Relaxed structures: P6/mmm TaB2(10-11) on Pnnm NiSb2(010)

6 cells of TaB2(10-11) on 4 of NiSb2(010), with [1-210] along [102]; the film is strained by +3.1% and −1.8% in the plane and +0.0% along its normal. The learned potential PET-MAD placed the film on the substrate, for up to three pairs of terminations. DFT then relaxed up to 6 Å on each side of the interface, with the rest of the substrate held and the rest of the film rigid, and the same atoms of each slab alone.

The interface (72 B, 16 Ni, 32 Sb and 36 Ta atoms), relaxed in r2SCAN+rVV10:
156
Lattice="7.6959 5.172 0 -7.6959 5.172 0 0 0 38.4" pbc="T T F"
Sb -3.85 3.718 7.133
Sb -0.002 3.718 7.133
Sb 3.846 3.718 7.133
Sb -0.002 8.89 7.133
Ni -1.926 2.536 8.238
Ni 1.922 2.536 8.238
Ni -1.926 7.708 8.238
Ni 1.922 7.708 8.238
Sb 0 0.966 8.765
Sb -3.848 6.138 8.765
Sb 0 6.138 8.765
Sb 3.848 6.138 8.765
Sb -1.925 3.743 10.361
Sb 1.923 3.743 10.361
Sb -1.925 8.915 10.361
Sb 1.923 8.915 10.361
Ni -0.001 0.005 11.207
Ni -3.849 5.177 11.207
Ni -0.001 5.177 11.207
Ni 3.847 5.177 11.207
Sb -1.924 1.45 12.08
Sb 1.924 1.45 12.08
Sb -1.924 6.622 12.08
Sb 1.924 6.622 12.08
Sb -0.03 4.006 13.414
Sb 3.825 4.037 13.427
Sb -3.856 4.072 13.466
Sb -0.014 9.259 13.467
Ni -1.963 2.595 14.335
Ni 1.906 2.575 14.293
Ni -1.953 7.798 14.333
Ni 1.91 7.815 14.331
Sb -0.029 6.348 15.081
Sb -0.031 1.167 15.24
Sb 3.802 6.333 15.155
Sb -3.872 6.328 15.27
Sb 1.869 3.747 16.491
Sb -2.033 3.691 16.635
Sb -1.925 8.948 16.608
Sb 1.889 8.909 16.689
Ni -0.075 5.129 17.185
Ni 3.776 5.114 17.338
Ni -0.003 0.06 17.499
Ni -3.914 5.217 17.575
Sb 1.785 6.425 18.192
Sb -1.818 6.546 18.187
Sb 1.869 1.557 18.262
Sb 5.59 6.436 18.302
B -4.244 5.924 20.311
B -1.715 7.673 20.305
B 0.911 9.371 20.349
B -0.384 3.353 20.386
B 2.214 5.061 20.351
B 4.715 6.86 20.37
Ta -0.493 1.002 20.707
Ta 4.567 4.463 20.744
Ta 2.009 2.726 20.787
Ta -4.396 3.614 20.766
B 0.57 4.678 20.833
Ta -1.814 5.307 20.767
Ta 0.787 7.046 20.782
B -0.724 8.988 20.76
B -1.999 3.002 20.885
B -5.85 5.514 20.939
B 3.136 6.413 20.94
B -3.326 7.285 20.895
B 1.169 1.29 22.409
B 3.736 3.018 22.398
B -2.68 3.875 22.412
B 6.298 4.733 22.365
B -0.115 5.603 22.404
B 2.457 7.332 22.405
Ta 4.857 6.694 22.744
Ta -1.585 7.562 22.736
Ta -0.296 3.256 22.786
Ta 2.264 4.985 22.782
Ta -4.15 5.835 22.777
Ta 0.986 9.282 22.785
B -0.464 0.887 23.066
B 2.103 2.616 23.097
B -4.301 3.478 23.088
B 4.675 4.341 23.076
B -1.742 5.205 23.092
B 0.82 6.926 23.091
B -1.129 1.813 24.479
B 1.44 3.538 24.492
B -4.978 4.402 24.479
B 4.003 5.269 24.468
B -2.413 6.131 24.476
B 0.144 7.848 24.483
Ta 1.247 1.188 24.834
Ta 3.833 2.898 24.839
Ta -2.6 3.77 24.838
Ta 6.384 4.632 24.825
Ta -0.032 5.499 24.836
Ta 2.542 7.212 24.832
B -0.184 3.14 25.168
B 2.382 4.864 25.168
B -4.032 5.726 25.168
B 4.947 6.588 25.168
B -1.466 7.45 25.168
B 1.099 9.174 25.168
B -3.426 2.325 26.549
B -0.86 4.048 26.549
B -7.274 4.911 26.549
B 1.705 5.772 26.549
B -4.708 6.635 26.549
B -2.143 8.358 26.549
Ta -1.03 1.683 26.895
Ta 1.535 3.407 26.895
Ta -4.878 4.269 26.895
Ta 4.1 5.131 26.895
Ta -2.313 5.993 26.895
Ta 0.252 7.717 26.895
B 1.367 1.048 27.241
B 3.932 2.772 27.241
B -2.481 3.634 27.241
B 6.497 4.496 27.241
B 0.084 5.358 27.241
B 2.65 7.082 27.241
B 0.664 1.972 28.624
B 3.229 3.696 28.624
B -3.184 4.558 28.624
B 5.795 5.42 28.624
B -0.619 6.282 28.624
B 1.947 8.006 28.624
Ta -0.786 3.92 28.95
Ta 1.779 5.644 28.95
Ta -4.634 6.506 28.95
Ta 4.345 7.368 28.95
Ta -2.069 8.23 28.95
Ta 0.497 9.954 28.95
B -0.972 1.584 29.306
B 1.593 3.308 29.306
B -4.82 4.17 29.306
B 4.158 5.032 29.306
B -2.255 5.894 29.306
B 0.31 7.618 29.306
Ta 0.734 1.854 30.938
Ta 3.299 3.578 30.938
Ta -3.114 4.44 30.938
Ta 5.865 5.302 30.938
Ta -0.549 6.164 30.938
Ta 2.017 7.888 30.938
B -1.643 2.479 31.028
B 0.923 4.204 31.028
B -5.49 5.066 31.028
B 3.488 5.928 31.028
B -2.925 6.79 31.028
B -0.36 8.514 31.028
B -0.738 3.869 31.34
B 1.827 5.593 31.34
B -4.586 6.455 31.34
B 4.393 7.317 31.34
B -2.021 8.179 31.34
B 0.545 9.903 31.34

The strained slab of P6/mmm TaB2(10-11) alone (72 B and 36 Ta atoms), relaxed in r2SCAN+rVV10:
108
Lattice="7.6959 5.172 0 -7.6959 5.172 0 0 0 24" pbc="T T F"
B -0.412 3.282 6.5
B 2.154 5.006 6.5
B -4.259 5.868 6.5
B 4.719 6.73 6.5
B -1.694 7.592 6.5
B 0.871 9.316 6.5
B -2.053 2.931 6.809
B 0.512 4.655 6.807
B -5.901 5.517 6.806
B 3.078 6.379 6.807
B -3.336 7.241 6.809
B -0.77 8.965 6.81
Ta -0.578 0.968 6.929
Ta 1.987 2.692 6.929
Ta -4.426 3.554 6.929
Ta 4.552 4.416 6.929
Ta -1.861 5.278 6.929
Ta 0.704 7.002 6.929
B 1.125 1.24 8.555
B 3.69 2.964 8.554
B -2.723 3.826 8.554
B 6.256 4.688 8.554
B -0.158 5.55 8.555
B 2.408 7.274 8.555
Ta -0.351 3.212 8.91
Ta 2.214 4.936 8.91
Ta -4.199 5.798 8.91
Ta 4.779 6.66 8.91
Ta -1.634 7.521 8.91
Ta 0.931 9.245 8.91
B -0.511 0.856 9.225
B 2.054 2.58 9.225
B -4.359 3.442 9.225
B 4.619 4.304 9.225
B -1.794 5.166 9.225
B 0.771 6.889 9.225
B -1.195 1.786 10.615
B 1.371 3.51 10.615
B -5.043 4.372 10.616
B 3.936 5.234 10.615
B -2.478 6.096 10.616
B 0.088 7.82 10.616
Ta 1.188 1.15 10.975
Ta 3.754 2.874 10.975
Ta -2.66 3.736 10.975
Ta 6.319 4.598 10.975
Ta -0.094 5.46 10.975
Ta 2.471 7.184 10.975
B -0.245 3.106 11.311
B 2.32 4.83 11.311
B -4.094 5.692 11.311
B 4.885 6.554 11.311
B -1.528 7.417 11.311
B 1.037 9.14 11.311
B -0.922 4.015 12.693
B 1.643 5.739 12.693
B -4.77 6.601 12.693
B 4.208 7.463 12.693
B -2.205 8.325 12.693
B 0.361 10.049 12.693
Ta -1.092 1.649 13.038
Ta 1.473 3.373 13.038
Ta -4.94 4.236 13.038
Ta 4.038 5.097 13.038
Ta -2.375 5.959 13.038
Ta 0.191 7.683 13.038
B 1.305 1.014 13.384
B 3.87 2.738 13.384
B -2.543 3.6 13.384
B 6.436 4.462 13.384
B 0.022 5.324 13.384
B 2.588 7.048 13.384
B 0.602 1.938 14.767
B 3.167 3.662 14.767
B -3.246 4.524 14.767
B 5.733 5.386 14.767
B -0.68 6.248 14.767
B 1.885 7.972 14.767
Ta -0.848 3.886 15.094
Ta 1.717 5.61 15.094
Ta -4.696 6.472 15.094
Ta 4.283 7.334 15.094
Ta -2.131 8.196 15.094
Ta 0.435 9.92 15.094
B -1.034 1.55 15.449
B 1.531 3.274 15.449
B -4.882 4.136 15.449
B 4.096 4.998 15.449
B -2.317 5.86 15.449
B 0.248 7.584 15.449
Ta 0.672 1.82 17.081
Ta 3.237 3.544 17.081
Ta -3.176 4.406 17.081
Ta 5.803 5.268 17.081
Ta -0.611 6.13 17.081
Ta 1.955 7.854 17.081
B -1.704 2.446 17.172
B 0.861 4.17 17.172
B -5.552 5.032 17.172
B 3.426 5.894 17.172
B -2.987 6.756 17.172
B -0.422 8.48 17.172
B -0.8 3.836 17.483
B 1.766 5.559 17.483
B -4.648 6.421 17.483
B 4.331 7.283 17.483
B -2.083 8.146 17.483
B 0.483 9.87 17.483
